Relaxed structures from a DFT study of CH3C(CH2)NH2 adsorbed on Ni/Si-terminated NiSi(111)

They can include metastable forms and reference structures, such as a clean host or a free molecule. Learned potentials proposed many of the starting structures, and made any amorphous part.

A slab (C3H7NNi42Si48), relaxed in rev-vdW-DF2 with the first 51 atoms held:
101
Lattice="12.2077 0 0 -3.6401 9.4845 0 0 0 25" pbc="T T F"
Si 10.925 0.632 6
Si 5.643 3.794 6
Si 0.36 6.955 6
Ni 10.224 2.833 6.214
Ni 4.942 5.995 6.214
Ni -0.341 9.156 6.214
Si 5.426 0.475 6.349
Si 0.144 3.637 6.349
Si 7.069 6.798 6.349
Si 1.746 1.488 6.425
Si 8.671 4.65 6.425
Si 3.389 7.811 6.425
Ni 3.874 2.291 6.56
Ni -1.409 5.453 6.56
Ni 5.516 8.614 6.56
Si 8.455 1.331 6.774
Si 3.172 4.492 6.774
Si -2.11 7.654 6.774
Ni 6.365 2.25 7.511
Ni 1.083 5.412 7.511
Ni 8.008 8.573 7.511
Ni -0.119 1.743 7.78
Ni 6.806 4.905 7.78
Ni 1.523 8.066 7.78
Si 9.998 2.662 8.517
Si 4.716 5.824 8.517
Si -0.567 8.985 8.517
Ni 2.372 1.702 8.731
Ni 9.297 4.863 8.731
Ni 4.015 8.025 8.731
Si 6.102 0.357 8.942
Si 4.499 2.505 8.866
Si 0.82 3.518 8.942
Si -0.783 5.667 8.866
Si 7.745 6.68 8.942
Si 6.142 8.828 8.866
Ni 8.229 1.16 9.077
Ni 2.947 4.321 9.077
Ni -2.336 7.483 9.077
Si 0.603 0.2 9.291
Si 7.528 3.361 9.291
Si 2.246 6.522 9.291
Ni 10.721 1.119 10.028
Ni 5.438 4.28 10.028
Ni 0.156 7.441 10.028
Ni 4.236 0.612 10.296
Ni -1.046 3.773 10.296
Ni 5.879 6.934 10.296
Si 2.147 1.531 11.033
Si 9.072 4.692 11.033
Si 3.789 7.854 11.033
Ni 6.725 0.583 11.25
Ni 1.445 3.71 11.233
Ni 8.366 6.885 11.212
Si 8.868 1.345 11.418
Si 3.58 4.509 11.418
Si -1.718 7.652 11.413
Si 5.173 2.388 11.469
Si -0.111 5.526 11.468
Si 6.835 8.684 11.506
Ni 0.398 0.013 11.577
Ni 7.304 3.172 11.592
Ni 2.037 6.329 11.58
Si 1.375 8.547 11.716
Si -0.347 2.231 11.779
Si 6.625 5.397 11.793
Ni 4.513 6.293 12.55
Ni 9.742 3.147 12.551
Ni -0.845 9.407 12.588
Ni 3.272 2.593 12.843
Ni -1.98 5.791 12.867
Ni 4.961 8.93 12.86
Si 1.234 3.402 13.616
Si 8.229 6.65 13.617
Si 6.573 0.254 13.664
Ni 5.7 2.47 13.725
Ni 0.484 5.646 13.688
Ni 7.449 8.901 13.739
Ni 1.246 8.111 13.862
Si 0.99 0.41 14.001
Si 9.46 1.242 14.049
Ni -0.611 1.966 13.965
Si 7.838 3.202 13.955
Si 4.248 4.368 14.007
Ni 6.438 5.025 13.979
Si 2.615 6.277 13.957
Si 4.169 0.834 14.127
Si -0.935 7.465 14.066
Si 5.903 7.253 14.233
Si -1.122 4.144 14.253
C 1.846 0.107 15.776
N 3.178 0.846 15.818
C -1.537 8.082 15.804
H 2.99 1.842 16.011
H -2.474 7.575 16.082
H 3.753 0.49 16.598
H -0.777 7.807 16.561
H 0.005 0.116 16.897
C 0.994 0.595 16.94
H 0.828 1.684 16.891
H 1.459 0.342 17.911

A slab (C3H7NNi42Si48), relaxed in rev-vdW-DF2 with the first 51 atoms held:
101
Lattice="12.2077 0 0 -3.6401 9.4845 0 0 0 25" pbc="T T F"
Si 10.925 0.632 6
Si 5.643 3.794 6
Si 0.36 6.955 6
Ni 10.224 2.833 6.214
Ni 4.942 5.995 6.214
Ni -0.341 9.156 6.214
Si 5.426 0.475 6.349
Si 0.144 3.637 6.349
Si 7.069 6.798 6.349
Si 1.746 1.488 6.425
Si 8.671 4.65 6.425
Si 3.389 7.811 6.425
Ni 3.874 2.291 6.56
Ni -1.409 5.453 6.56
Ni 5.516 8.614 6.56
Si 8.455 1.331 6.774
Si 3.172 4.492 6.774
Si -2.11 7.654 6.774
Ni 6.365 2.25 7.511
Ni 1.083 5.412 7.511
Ni 8.008 8.573 7.511
Ni -0.119 1.743 7.78
Ni 6.806 4.905 7.78
Ni 1.523 8.066 7.78
Si 9.998 2.662 8.517
Si 4.716 5.824 8.517
Si -0.567 8.985 8.517
Ni 2.372 1.702 8.731
Ni 9.297 4.863 8.731
Ni 4.015 8.025 8.731
Si 6.102 0.357 8.942
Si 4.499 2.505 8.866
Si 0.82 3.518 8.942
Si -0.783 5.667 8.866
Si 7.745 6.68 8.942
Si 6.142 8.828 8.866
Ni 8.229 1.16 9.077
Ni 2.947 4.321 9.077
Ni -2.336 7.483 9.077
Si 0.603 0.2 9.291
Si 7.528 3.361 9.291
Si 2.246 6.522 9.291
Ni 10.721 1.119 10.028
Ni 5.438 4.28 10.028
Ni 0.156 7.441 10.028
Ni 4.236 0.612 10.296
Ni -1.046 3.773 10.296
Ni 5.879 6.934 10.296
Si 2.147 1.531 11.033
Si 9.072 4.692 11.033
Si 3.789 7.854 11.033
Ni 6.729 0.582 11.241
Ni 1.444 3.708 11.233
Ni 8.36 6.888 11.218
Si 8.869 1.348 11.42
Si 3.578 4.505 11.417
Si -1.731 7.671 11.385
Si 5.174 2.381 11.475
Si -0.108 5.524 11.475
Si 6.826 8.688 11.51
Ni 0.391 0.021 11.58
Ni 7.305 3.173 11.59
Ni 2.036 6.331 11.585
Si 1.378 8.554 11.721
Si -0.352 2.235 11.781
Si 6.621 5.395 11.792
Ni 4.509 6.292 12.545
Ni 9.741 3.15 12.557
Ni -0.827 9.42 12.592
Ni 3.27 2.583 12.841
Ni -1.982 5.789 12.873
Ni 4.947 8.94 12.864
Si 1.239 3.395 13.619
Si 8.214 6.641 13.616
Si 6.542 0.283 13.654
Ni 5.698 2.486 13.717
Ni 0.486 5.639 13.707
Ni 7.451 8.896 13.738
Si -0.892 7.482 13.919
Ni 1.272 8.106 13.868
Si 1.003 0.427 13.997
Ni -0.611 1.959 13.967
Si 7.831 3.208 13.957
Si 4.243 4.356 14.005
Ni 6.43 5.031 13.979
Si 2.622 6.264 13.964
Si 9.457 1.241 14.053
Si 4.14 0.864 14.246
Si 5.891 7.26 14.227
Si -1.125 4.133 14.269
N -1.563 8.025 15.687
C 1.848 0.039 15.771
H -2.466 7.547 15.833
C 3.199 0.751 15.926
H 3.007 1.786 16.255
H -0.908 7.702 16.418
H 3.814 0.273 16.713
H 8.514 9.281 16.812
C 0.904 0.329 16.933
H 0.677 1.404 16.968
H 1.359 0.039 17.898
